Relaxed structures: Fd-3m Si(110) on Cmcm Gd3NbO7(100)

4 cells of Si(110) on 1 of Gd3NbO7(100), with [1-10] along [001]; the film is strained by −2.2% and −2.9% in the plane and +1.7% along its normal. The learned potential PET-MAD placed the film on the substrate, for up to three pairs of terminations. DFT then relaxed up to 6 Å on each side of the interface, with the rest of the substrate held and the rest of the film rigid, and the same atoms of each slab alone.

The interface (Gd30H8Nb10O70Si96), relaxed in r2SCAN+rVV10:
214
Lattice="7.5122 0 0 0 10.5427 0 0 0 56" pbc="T T F"
O 7.463 9.856 6.525
O 3.684 4.6 6.849
Gd 6.602 8.081 6.764
Gd 1.891 3.354 6.864
O 7.458 4.152 7.011
O 0.633 6.842 7.607
O 1.923 1.734 8.172
O 5.418 8.884 8.293
O 5.644 6.01 8.353
Gd 0.153 0.171 8.484
Nb 0.011 5.308 8.521
Nb 3.892 5.193 8.619
O 5.669 1.207 8.714
O 1.929 4.581 8.696
O 1.945 9.504 8.871
Gd 3.875 10.472 8.868
O 3.493 6.618 9.831
O 4.106 3.902 9.916
O 7.315 3.943 9.98
Gd 1.867 2.825 10.234
O 0.08 6.518 10.193
Gd 5.645 7.71 10.194
Gd 1.73 8.036 10.402
Gd 5.763 2.407 10.476
O 3.476 1.3 10.729
O 7.185 9.268 10.73
O 0.343 1.33 10.765
O 4.107 9.238 10.789
Nb 0 0 12.199
Nb 3.756 0 12.199
O 5.634 0.698 12.199
O 5.634 3.838 12.199
O 1.878 3.906 12.199
Gd 0 5.271 12.199
Gd 3.756 5.271 12.199
O 5.634 6.637 12.199
O 1.878 6.705 12.199
O 1.878 9.845 12.199
O 0.239 1.304 13.658
O 3.517 1.304 13.658
O 3.995 9.238 13.658
O 7.274 9.238 13.658
Gd 5.634 2.444 13.923
Gd 1.878 8.098 13.923
Gd 1.878 2.827 14.189
Gd 5.634 7.716 14.189
O 3.995 3.967 14.454
O 7.274 3.967 14.454
O 0.239 6.576 14.454
O 3.517 6.576 14.454
Gd 0 0 15.913
Gd 3.756 0 15.913
O 1.878 1.433 15.913
O 5.634 1.366 15.913
O 1.878 4.574 15.913
Nb 0 5.271 15.913
Nb 3.756 5.271 15.913
O 5.634 5.969 15.913
O 5.634 9.11 15.913
O 1.878 9.177 15.913
O 3.995 3.967 17.373
O 7.274 3.967 17.373
O 0.239 6.576 17.373
O 3.517 6.576 17.373
Gd 1.878 2.827 17.638
Gd 5.634 7.716 17.638
Gd 5.634 2.444 17.903
Gd 1.878 8.098 17.903
O 0.239 1.304 18.168
O 3.517 1.304 18.168
O 3.995 9.238 18.168
O 7.274 9.238 18.168
Gd 7.502 5.261 19.372
Gd 3.73 5.257 19.522
Nb 3.732 0.015 19.628
O 5.626 0.714 19.645
O 1.76 3.874 19.596
O 5.636 6.626 19.64
O 1.868 6.666 19.625
O 1.883 9.821 19.633
Nb 7.465 0.026 19.657
O 5.739 3.81 19.67
O 0.363 1.282 21.074
O 3.44 1.311 21.063
O 4.084 9.211 21.054
O 7.256 9.223 21.103
Gd 1.922 8.137 21.357
O 3.713 4.194 21.489
Gd 5.442 2.58 21.577
Gd 1.848 2.85 21.673
Gd 5.669 7.696 21.677
O 3.568 6.67 22.021
O 0.356 6.562 22.068
O 7.263 3.812 22.327
O 5.711 0.952 22.939
Nb 3.79 5.193 23.227
O 1.879 9.229 23.198
Gd 3.852 10.348 23.176
Gd 0.195 0.127 23.254
O 5.695 5.925 23.318
Nb 0.087 5.303 23.37
O 2.024 1.525 23.475
O 4.535 3.516 23.649
O 1.929 4.618 23.572
O 5.465 8.732 23.663
Gd 3.198 2.46 25.065
O 3.748 5.911 25.232
Gd 5.523 7.325 25.241
O 7.456 5.975 25.287
O 3.909 0.453 25.381
Si 0.191 0.296 26.521
Si 5.582 3.674 26.702
Si 7.39 5.14 26.822
Si 3.728 5.154 26.817
Si 3.98 10.276 26.856
Si 1.776 3.892 26.984
Si 6.031 9.337 27.158
Si 1.883 9.477 27.289
Si 3.82 6.593 28.709
Si 0.088 1.242 28.756
Si 3.787 1.221 28.787
Si 5.681 2.6 28.776
Si 7.49 6.498 28.773
Si 1.935 2.629 28.902
Si 1.871 7.846 28.902
Si 5.707 7.946 28.946
Si 3.834 5.272 30.723
Si 5.685 3.85 30.772
Si 1.955 3.911 30.828
Si 0.046 5.221 30.764
Si 1.9 9.165 30.834
Si 0.035 10.532 30.758
Si 3.781 10.515 30.78
Si 5.67 9.191 30.873
Si 0.048 1.249 32.751
Si 3.804 1.249 32.751
Si 1.929 2.598 32.751
Si 5.685 2.598 32.751
Si 0.048 6.52 32.751
Si 3.804 6.52 32.751
Si 1.929 7.869 32.751
Si 5.685 7.869 32.751
Si 1.927 3.884 34.705
Si 5.683 3.884 34.705
Si 0.051 5.234 34.705
Si 3.807 5.234 34.705
Si 1.927 9.156 34.705
Si 5.683 9.156 34.705
Si 0.051 10.505 34.705
Si 3.807 10.505 34.705
Si 0.048 1.249 36.658
Si 3.804 1.249 36.658
Si 1.929 2.598 36.658
Si 5.685 2.598 36.658
Si 0.048 6.52 36.658
Si 3.804 6.52 36.658
Si 1.929 7.869 36.658
Si 5.685 7.869 36.658
Si 1.927 3.884 38.612
Si 5.683 3.884 38.612
Si 0.051 5.234 38.612
Si 3.807 5.234 38.612
Si 1.927 9.156 38.612
Si 5.683 9.156 38.612
Si 0.051 10.505 38.612
Si 3.807 10.505 38.612
Si 0.048 1.249 40.565
Si 3.804 1.249 40.565
Si 1.929 2.598 40.566
Si 5.685 2.598 40.566
Si 0.048 6.52 40.565
Si 3.804 6.52 40.565
Si 1.929 7.869 40.566
Si 5.685 7.869 40.566
Si 1.927 3.884 42.519
Si 5.683 3.884 42.519
Si 0.051 5.234 42.519
Si 3.807 5.234 42.519
Si 1.927 9.156 42.519
Si 5.683 9.156 42.519
Si 0.051 10.505 42.519
Si 3.807 10.505 42.519
Si 0.052 1.253 44.464
Si 3.808 1.253 44.464
Si 1.93 2.598 44.465
Si 5.686 2.598 44.465
Si 0.052 6.524 44.464
Si 3.808 6.524 44.464
Si 1.93 7.869 44.465
Si 5.686 7.869 44.465
Si 1.933 3.888 46.411
Si 5.689 3.888 46.411
Si 0.055 5.243 46.414
Si 3.811 5.243 46.414
Si 1.933 9.159 46.411
Si 5.689 9.159 46.411
Si 0.055 10.515 46.414
Si 3.811 10.515 46.414
Si 0.055 1.26 48.362
Si 3.811 1.26 48.362
Si 1.934 2.606 48.361
Si 5.69 2.606 48.361
Si 0.055 6.531 48.362
Si 3.811 6.531 48.362
Si 1.934 7.877 48.361
Si 5.69 7.877 48.361
H 0.059 0.338 49.537
H 3.815 0.338 49.537
H 1.934 3.526 49.538
H 5.69 3.526 49.538
H 0.059 5.609 49.537
H 3.815 5.609 49.537
H 1.934 8.797 49.538
H 5.69 8.797 49.538

The strained slab of Fd-3m Si(110) alone (H8Si96), relaxed in r2SCAN+rVV10:
104
Lattice="7.5122 0 0 0 10.5427 0 0 0 36" pbc="T T F"
Si 2.235 1.17 6.504
Si 5.991 1.171 6.504
Si 0.392 4.498 6.508
Si 4.148 4.498 6.508
Si 0.35 0.062 7.301
Si 4.106 0.061 7.3
Si 2.266 5.607 7.302
Si 6.022 5.607 7.302
Si 2.338 2.117 8.709
Si 6.094 2.117 8.708
Si 0.459 3.544 8.709
Si 4.215 3.544 8.709
Si 2.275 7.426 8.763
Si 6.031 7.426 8.763
Si 0.396 8.786 8.763
Si 4.152 8.786 8.763
Si 2.297 0.884 10.711
Si 6.053 0.884 10.711
Si 0.418 4.778 10.711
Si 4.174 4.778 10.711
Si 2.293 6.142 10.744
Si 6.049 6.142 10.743
Si 0.417 10.064 10.746
Si 4.173 10.064 10.746
Si 2.295 2.156 12.692
Si 6.051 2.156 12.692
Si 0.419 3.505 12.692
Si 4.175 3.505 12.692
Si 2.295 7.427 12.692
Si 6.051 7.427 12.692
Si 0.419 8.776 12.692
Si 4.175 8.776 12.692
Si 2.297 0.869 14.645
Si 6.053 0.869 14.645
Si 0.417 4.792 14.645
Si 4.173 4.792 14.645
Si 2.297 6.141 14.645
Si 6.053 6.141 14.645
Si 0.417 10.063 14.645
Si 4.173 10.063 14.645
Si 2.295 2.156 16.599
Si 6.051 2.156 16.599
Si 0.419 3.505 16.599
Si 4.175 3.505 16.599
Si 2.295 7.427 16.599
Si 6.051 7.427 16.599
Si 0.419 8.776 16.599
Si 4.175 8.776 16.599
Si 2.297 0.869 18.552
Si 6.053 0.869 18.552
Si 0.417 4.792 18.552
Si 4.173 4.792 18.552
Si 2.297 6.141 18.552
Si 6.053 6.141 18.552
Si 0.417 10.063 18.552
Si 4.173 10.063 18.552
Si 2.295 2.156 20.506
Si 6.051 2.156 20.506
Si 0.419 3.505 20.506
Si 4.175 3.505 20.506
Si 2.295 7.427 20.506
Si 6.051 7.427 20.506
Si 0.419 8.776 20.506
Si 4.175 8.776 20.506
Si 2.297 0.869 22.459
Si 6.053 0.869 22.459
Si 0.417 4.792 22.459
Si 4.173 4.792 22.459
Si 2.297 6.141 22.459
Si 6.053 6.141 22.459
Si 0.417 10.063 22.459
Si 4.173 10.063 22.459
Si 2.298 2.16 24.404
Si 6.054 2.16 24.404
Si 0.42 3.505 24.405
Si 4.176 3.505 24.405
Si 2.298 7.431 24.404
Si 6.054 7.431 24.404
Si 0.42 8.776 24.405
Si 4.176 8.776 24.405
Si 2.301 0.879 26.354
Si 6.057 0.879 26.354
Si 0.423 4.795 26.351
Si 4.179 4.795 26.351
Si 2.301 6.15 26.354
Si 6.057 6.15 26.354
Si 0.423 10.066 26.351
Si 4.179 10.066 26.351
Si 2.301 2.167 28.302
Si 6.058 2.167 28.302
Si 0.424 3.513 28.301
Si 4.18 3.513 28.301
Si 2.301 7.438 28.302
Si 6.058 7.438 28.302
Si 0.424 8.784 28.301
Si 4.18 8.784 28.301
H 2.306 1.245 29.478
H 6.062 1.245 29.478
H 0.424 4.433 29.478
H 4.18 4.433 29.478
H 2.306 6.516 29.478
H 6.062 6.516 29.478
H 0.424 9.704 29.478
H 4.18 9.704 29.478

The interface (Gd30H8Nb10O70Si96), relaxed in r2SCAN+rVV10:
214
Lattice="7.5122 0 0 0 10.5427 0 0 0 56" pbc="T T F"
Gd 1.883 7.858 6.803
Gd 1.874 3.069 6.907
O 3.886 3.815 7.09
O 7.38 3.822 7.085
O 0.397 6.562 7.146
O 3.361 6.551 7.135
O 1.871 1.453 8.191
Nb 3.816 5.159 8.399
Nb 7.456 5.162 8.403
O 1.882 9.184 8.422
O 5.632 9.16 8.408
O 5.635 5.748 8.546
O 1.878 4.507 8.551
O 5.635 1.259 8.699
Gd 3.902 10.514 8.843
Gd 7.367 10.515 8.842
O 3.548 6.56 9.949
O 7.34 3.948 10.012
O 3.928 3.95 10.015
O 0.206 6.558 9.953
Gd 5.634 7.624 10.019
Gd 1.879 2.866 10.217
Gd 5.634 2.575 10.412
Gd 1.879 7.939 10.437
O 0.304 1.277 10.698
O 3.45 1.277 10.697
O 4.032 9.232 10.71
O 7.236 9.232 10.709
Nb 0 0 12.169
Nb 3.756 0 12.169
O 5.634 0.698 12.169
O 5.634 3.838 12.169
O 1.878 3.906 12.169
Gd 0 5.271 12.169
Gd 3.756 5.271 12.169
O 5.634 6.637 12.169
O 1.878 6.705 12.169
O 1.878 9.845 12.169
O 0.239 1.304 13.628
O 3.517 1.304 13.628
O 3.995 9.238 13.628
O 7.274 9.238 13.628
Gd 5.634 2.444 13.893
Gd 1.878 8.098 13.893
Gd 1.878 2.827 14.159
Gd 5.634 7.716 14.159
O 3.995 3.967 14.424
O 7.274 3.967 14.424
O 0.239 6.576 14.424
O 3.517 6.576 14.424
Gd 0 0 15.883
Gd 3.756 0 15.883
O 1.878 1.433 15.883
O 5.634 1.366 15.883
O 1.878 4.574 15.883
Nb 0 5.271 15.883
Nb 3.756 5.271 15.883
O 5.634 5.969 15.883
O 5.634 9.11 15.883
O 1.878 9.177 15.883
O 3.995 3.967 17.343
O 7.274 3.967 17.343
O 0.239 6.576 17.343
O 3.517 6.576 17.343
Gd 1.878 2.827 17.608
Gd 5.634 7.716 17.608
Gd 5.634 2.444 17.873
Gd 1.878 8.098 17.873
O 0.239 1.304 18.139
O 3.517 1.304 18.139
O 3.995 9.238 18.139
O 7.274 9.238 18.139
Gd 0.025 5.291 19.435
Gd 3.731 5.284 19.434
O 1.899 6.639 19.515
O 5.614 6.615 19.535
O 5.636 0.661 19.594
O 1.88 9.796 19.604
Nb 0.013 10.523 19.597
Nb 3.739 10.527 19.599
O 1.877 3.85 19.706
O 5.629 3.837 19.685
O 4.018 9.169 21.017
O 7.273 9.166 21.033
O 0.275 1.277 21.061
O 3.492 1.281 21.073
Gd 5.642 2.344 21.321
Gd 1.892 7.936 21.333
O 0.111 6.329 21.602
Gd 5.623 7.617 21.594
O 3.625 6.371 21.777
Gd 1.861 2.763 21.931
O 4.18 3.636 22.622
O 7.069 3.627 22.577
O 1.906 4.8 23.093
O 1.932 9.117 23.085
Gd 0.129 10.39 23.129
O 5.668 1.162 23.214
Gd 3.689 10.419 23.154
Nb 0.116 5.442 23.34
Nb 3.759 5.316 23.442
O 5.637 8.964 23.366
O 1.874 1.262 23.461
O 5.599 6.015 23.496
O 0.312 6.911 24.399
Gd 5.874 2.895 24.511
O 3.169 6.571 24.905
O 0.082 4.234 25.1
Gd 5.865 7.801 25.141
O 4.159 4.119 25.198
Si 2.47 6.21 26.434
Si 0.244 9.956 26.363
Si 4.258 10.069 26.402
Si 0.501 4.925 26.568
Si 6.071 0.984 26.674
Si 4.136 4.707 26.79
Si 2.223 0.445 26.893
Si 6.053 5.847 27.254
Si 2.311 7.49 28.447
Si 0.495 3.548 28.501
Si 0.44 8.855 28.48
Si 4.123 8.925 28.501
Si 2.243 2.026 28.602
Si 6.122 2.183 28.624
Si 4.137 3.345 28.634
Si 6.017 7.574 28.702
Si 0.448 4.831 30.485
Si 4.152 4.802 30.494
Si 2.309 6.207 30.466
Si 0.42 10.047 30.513
Si 4.186 10.105 30.526
Si 2.279 0.844 30.599
Si 6.088 0.894 30.553
Si 6.046 6.163 30.553
Si 2.302 2.187 32.482
Si 6.058 2.187 32.482
Si 0.426 3.536 32.482
Si 4.182 3.536 32.482
Si 2.302 7.458 32.482
Si 6.058 7.458 32.482
Si 0.426 8.807 32.482
Si 4.182 8.807 32.482
Si 2.304 0.9 34.436
Si 6.06 0.9 34.436
Si 0.424 4.822 34.436
Si 4.18 4.822 34.436
Si 2.304 6.171 34.436
Si 6.06 6.171 34.436
Si 0.424 10.094 34.436
Si 4.18 10.094 34.436
Si 2.302 2.187 36.389
Si 6.058 2.187 36.389
Si 0.426 3.536 36.389
Si 4.182 3.536 36.389
Si 2.302 7.458 36.389
Si 6.058 7.458 36.389
Si 0.426 8.807 36.389
Si 4.182 8.807 36.389
Si 2.304 0.9 38.343
Si 6.06 0.9 38.343
Si 0.424 4.822 38.343
Si 4.18 4.822 38.343
Si 2.304 6.171 38.343
Si 6.06 6.171 38.343
Si 0.424 10.094 38.343
Si 4.18 10.094 38.343
Si 2.302 2.187 40.296
Si 6.058 2.187 40.296
Si 0.426 3.536 40.296
Si 4.182 3.536 40.296
Si 2.302 7.458 40.296
Si 6.058 7.458 40.296
Si 0.426 8.807 40.296
Si 4.182 8.807 40.296
Si 2.304 0.9 42.25
Si 6.06 0.9 42.25
Si 0.424 4.822 42.25
Si 4.18 4.822 42.25
Si 2.304 6.171 42.25
Si 6.06 6.171 42.25
Si 0.424 10.094 42.25
Si 4.18 10.094 42.25
Si 2.305 2.191 44.194
Si 6.061 2.191 44.194
Si 0.428 3.535 44.195
Si 4.184 3.535 44.195
Si 2.305 7.462 44.194
Si 6.061 7.462 44.194
Si 0.428 8.807 44.195
Si 4.184 8.807 44.195
Si 2.308 0.91 46.145
Si 6.064 0.91 46.145
Si 0.43 4.825 46.142
Si 4.186 4.825 46.142
Si 2.308 6.181 46.145
Si 6.064 6.181 46.145
Si 0.43 10.097 46.142
Si 4.186 10.097 46.142
Si 2.309 2.197 48.092
Si 6.065 2.197 48.092
Si 0.432 3.544 48.092
Si 4.188 3.544 48.092
Si 2.309 7.469 48.092
Si 6.065 7.469 48.092
Si 0.432 8.815 48.092
Si 4.188 8.815 48.092
H 2.313 1.275 49.268
H 6.069 1.275 49.268
H 0.432 4.463 49.269
H 4.188 4.463 49.269
H 2.313 6.547 49.268
H 6.069 6.547 49.268
H 0.432 9.735 49.269
H 4.188 9.735 49.269

The interface (Gd30H8Nb10O70Si96), relaxed in r2SCAN+rVV10:
214
Lattice="7.5122 0 0 0 10.5427 0 0 0 56" pbc="T T F"
Gd 1.875 3.152 6.822
Gd 5.632 7.391 6.823
O 3.874 3.9 7.027
O 7.394 3.902 7.026
O 0.123 6.66 7.045
O 3.631 6.656 7.043
O 1.874 1.576 8.144
O 5.633 8.964 8.145
Nb 0.005 5.275 8.329
Nb 3.759 5.271 8.328
O 1.88 4.631 8.479
O 5.636 5.907 8.474
O 5.634 1.145 8.669
O 1.879 9.396 8.672
Gd 3.755 0.001 8.801
Gd 0 10.541 8.8
O 3.944 3.967 9.926
O 7.324 3.966 9.924
O 0.185 6.569 9.935
O 3.57 6.57 9.933
Gd 1.878 2.901 10.159
Gd 5.634 7.641 10.161
Gd 5.635 2.582 10.314
Gd 1.879 7.958 10.315
O 0.342 1.282 10.653
O 3.411 1.282 10.654
O 4.099 9.261 10.654
O 7.168 9.26 10.655
Nb 0 0 12.12
Nb 3.756 0 12.12
O 5.634 0.698 12.12
O 5.634 3.838 12.12
O 1.878 3.906 12.12
Gd 0 5.271 12.12
Gd 3.756 5.271 12.12
O 5.634 6.637 12.12
O 1.878 6.705 12.12
O 1.878 9.845 12.12
O 0.239 1.304 13.579
O 3.517 1.304 13.579
O 3.995 9.238 13.579
O 7.274 9.238 13.579
Gd 5.634 2.444 13.844
Gd 1.878 8.098 13.844
Gd 1.878 2.827 14.11
Gd 5.634 7.716 14.11
O 3.995 3.967 14.375
O 7.274 3.967 14.375
O 0.239 6.576 14.375
O 3.517 6.576 14.375
Gd 0 0 15.834
Gd 3.756 0 15.834
O 1.878 1.433 15.834
O 5.634 1.366 15.834
O 1.878 4.574 15.834
Nb 0 5.271 15.834
Nb 3.756 5.271 15.834
O 5.634 5.969 15.834
O 5.634 9.11 15.834
O 1.878 9.177 15.834
O 3.995 3.967 17.294
O 7.274 3.967 17.294
O 0.239 6.576 17.294
O 3.517 6.576 17.294
Gd 1.878 2.827 17.559
Gd 5.634 7.716 17.559
Gd 5.634 2.444 17.825
Gd 1.878 8.098 17.825
O 0.239 1.304 18.09
O 3.517 1.304 18.09
O 3.995 9.238 18.09
O 7.274 9.238 18.09
Gd 3.762 5.258 19.344
Nb 7.493 0.007 19.535
O 5.576 3.847 19.544
O 1.93 3.888 19.538
O 1.92 6.678 19.545
Nb 3.74 0.005 19.559
O 5.633 0.731 19.571
Gd 0.015 5.279 19.57
O 5.606 6.639 19.551
O 1.873 9.821 19.564
O 0.307 1.304 20.989
O 3.444 1.311 20.999
O 7.187 9.235 20.983
O 4.034 9.258 21.028
Gd 1.881 8.05 21.346
Gd 5.707 2.52 21.37
Gd 1.9 2.885 21.58
O 7.41 4.085 21.586
Gd 5.588 7.662 21.58
O 0.182 6.593 21.793
O 3.989 3.926 22.006
O 3.48 6.6 22.077
O 5.601 1.13 22.995
Gd 7.456 10.461 22.954
Gd 3.673 0.063 23.085
O 1.851 9.292 23.109
Nb 7.464 5.24 23.238
O 1.792 1.493 23.338
O 5.617 6.023 23.292
Nb 3.741 5.194 23.389
O 5.69 8.952 23.435
O 1.861 4.612 23.482
O 6.939 3.689 24.068
O 4.466 4.14 24.898
Gd 1.046 2.547 25.027
O 7.498 6.408 25.034
O 3.488 6.653 25.049
Gd 5.551 7.635 25.061
Si 6.82 0.629 26.345
Si 3.172 0.886 26.449
Si 5.105 4.53 26.413
Si 7.251 5.628 26.529
Si 3.362 6.043 26.629
Si 4.91 9.929 26.674
Si 1.689 4.536 26.859
Si 1.284 10.222 27.008
Si 7.12 1.866 28.438
Si 5.191 3.209 28.42
Si 6.969 7.157 28.401
Si 3.295 1.876 28.581
Si 3.318 7.321 28.557
Si 1.344 8.521 28.564
Si 5.178 8.661 28.587
Si 1.464 3.255 28.718
Si 5.166 4.508 30.436
Si 6.998 5.929 30.445
Si 3.318 0.594 30.518
Si 7.071 0.669 30.476
Si 3.296 5.907 30.459
Si 1.402 9.819 30.525
Si 1.38 4.602 30.572
Si 5.223 9.841 30.563
Si 3.293 1.909 32.459
Si 7.049 1.909 32.459
Si 1.417 3.258 32.459
Si 5.173 3.258 32.459
Si 3.293 7.181 32.459
Si 7.049 7.181 32.459
Si 1.417 8.53 32.459
Si 5.173 8.53 32.459
Si 3.295 0.623 34.412
Si 7.051 0.623 34.412
Si 1.415 4.545 34.412
Si 5.171 4.545 34.412
Si 3.295 5.894 34.412
Si 7.051 5.894 34.412
Si 1.415 9.816 34.412
Si 5.171 9.816 34.412
Si 3.293 1.909 36.366
Si 7.049 1.909 36.366
Si 1.417 3.258 36.366
Si 5.173 3.258 36.366
Si 3.293 7.181 36.366
Si 7.049 7.181 36.366
Si 1.417 8.53 36.366
Si 5.173 8.53 36.366
Si 3.295 0.623 38.319
Si 7.051 0.623 38.319
Si 1.415 4.545 38.319
Si 5.171 4.545 38.319
Si 3.295 5.894 38.319
Si 7.051 5.894 38.319
Si 1.415 9.816 38.319
Si 5.171 9.816 38.319
Si 3.293 1.909 40.273
Si 7.049 1.909 40.273
Si 1.417 3.258 40.273
Si 5.173 3.258 40.273
Si 3.293 7.181 40.273
Si 7.049 7.181 40.273
Si 1.417 8.53 40.273
Si 5.173 8.53 40.273
Si 3.295 0.623 42.226
Si 7.051 0.623 42.226
Si 1.415 4.545 42.226
Si 5.171 4.545 42.226
Si 3.295 5.894 42.226
Si 7.051 5.894 42.226
Si 1.415 9.816 42.226
Si 5.171 9.816 42.226
Si 3.296 1.913 44.171
Si 7.052 1.913 44.171
Si 1.419 3.258 44.172
Si 5.175 3.258 44.172
Si 3.296 7.184 44.171
Si 7.052 7.184 44.171
Si 1.419 8.529 44.172
Si 5.175 8.529 44.172
Si 3.299 0.632 46.121
Si 7.055 0.632 46.121
Si 1.421 4.548 46.118
Si 5.177 4.548 46.118
Si 3.299 5.904 46.121
Si 7.055 5.904 46.121
Si 1.421 9.819 46.118
Si 5.177 9.819 46.118
Si 3.3 1.92 48.069
Si 7.056 1.92 48.069
Si 1.422 3.266 48.068
Si 5.178 3.266 48.068
Si 3.3 7.191 48.069
Si 7.056 7.191 48.069
Si 1.422 8.537 48.068
Si 5.178 8.537 48.068
H 3.304 0.998 49.245
H 7.06 0.998 49.245
H 1.423 4.186 49.245
H 5.179 4.186 49.245
H 3.304 6.269 49.245
H 7.06 6.269 49.245
H 1.423 9.457 49.245
H 5.179 9.457 49.245
